Relaxed point defects in TbAl3 (Pm-3m)

Each is one defect in a periodic cell, named by the atoms that it adds and removes. Nearby atoms may have rearranged, and its site needn't be the most stable one. Unless it was free, the lattice is the bulk crystal's, which may come from another functional.

One interstitial H atom (Al6HTb2), relaxed in r2SCAN with the lattice free:
9
Lattice="-4.3167 -4.2339 0.0177 0.0177 4.2339 -4.3167 0.0177 -4.2338 -4.3167" pbc="T T T"
Al -0.112 -2.063 -6.499
Al -2.181 -4.239 -6.408
Tb -0.035 -4.104 -4.262
Al -2.272 -2.063 -4.339
Tb -0.035 -0.023 -4.262
H -3.711 -6.297 -3.603
Al -2.199 -4.121 -2.091
Al -0.146 -2.063 -1.973
Al -2.081 -2.063 -0.039
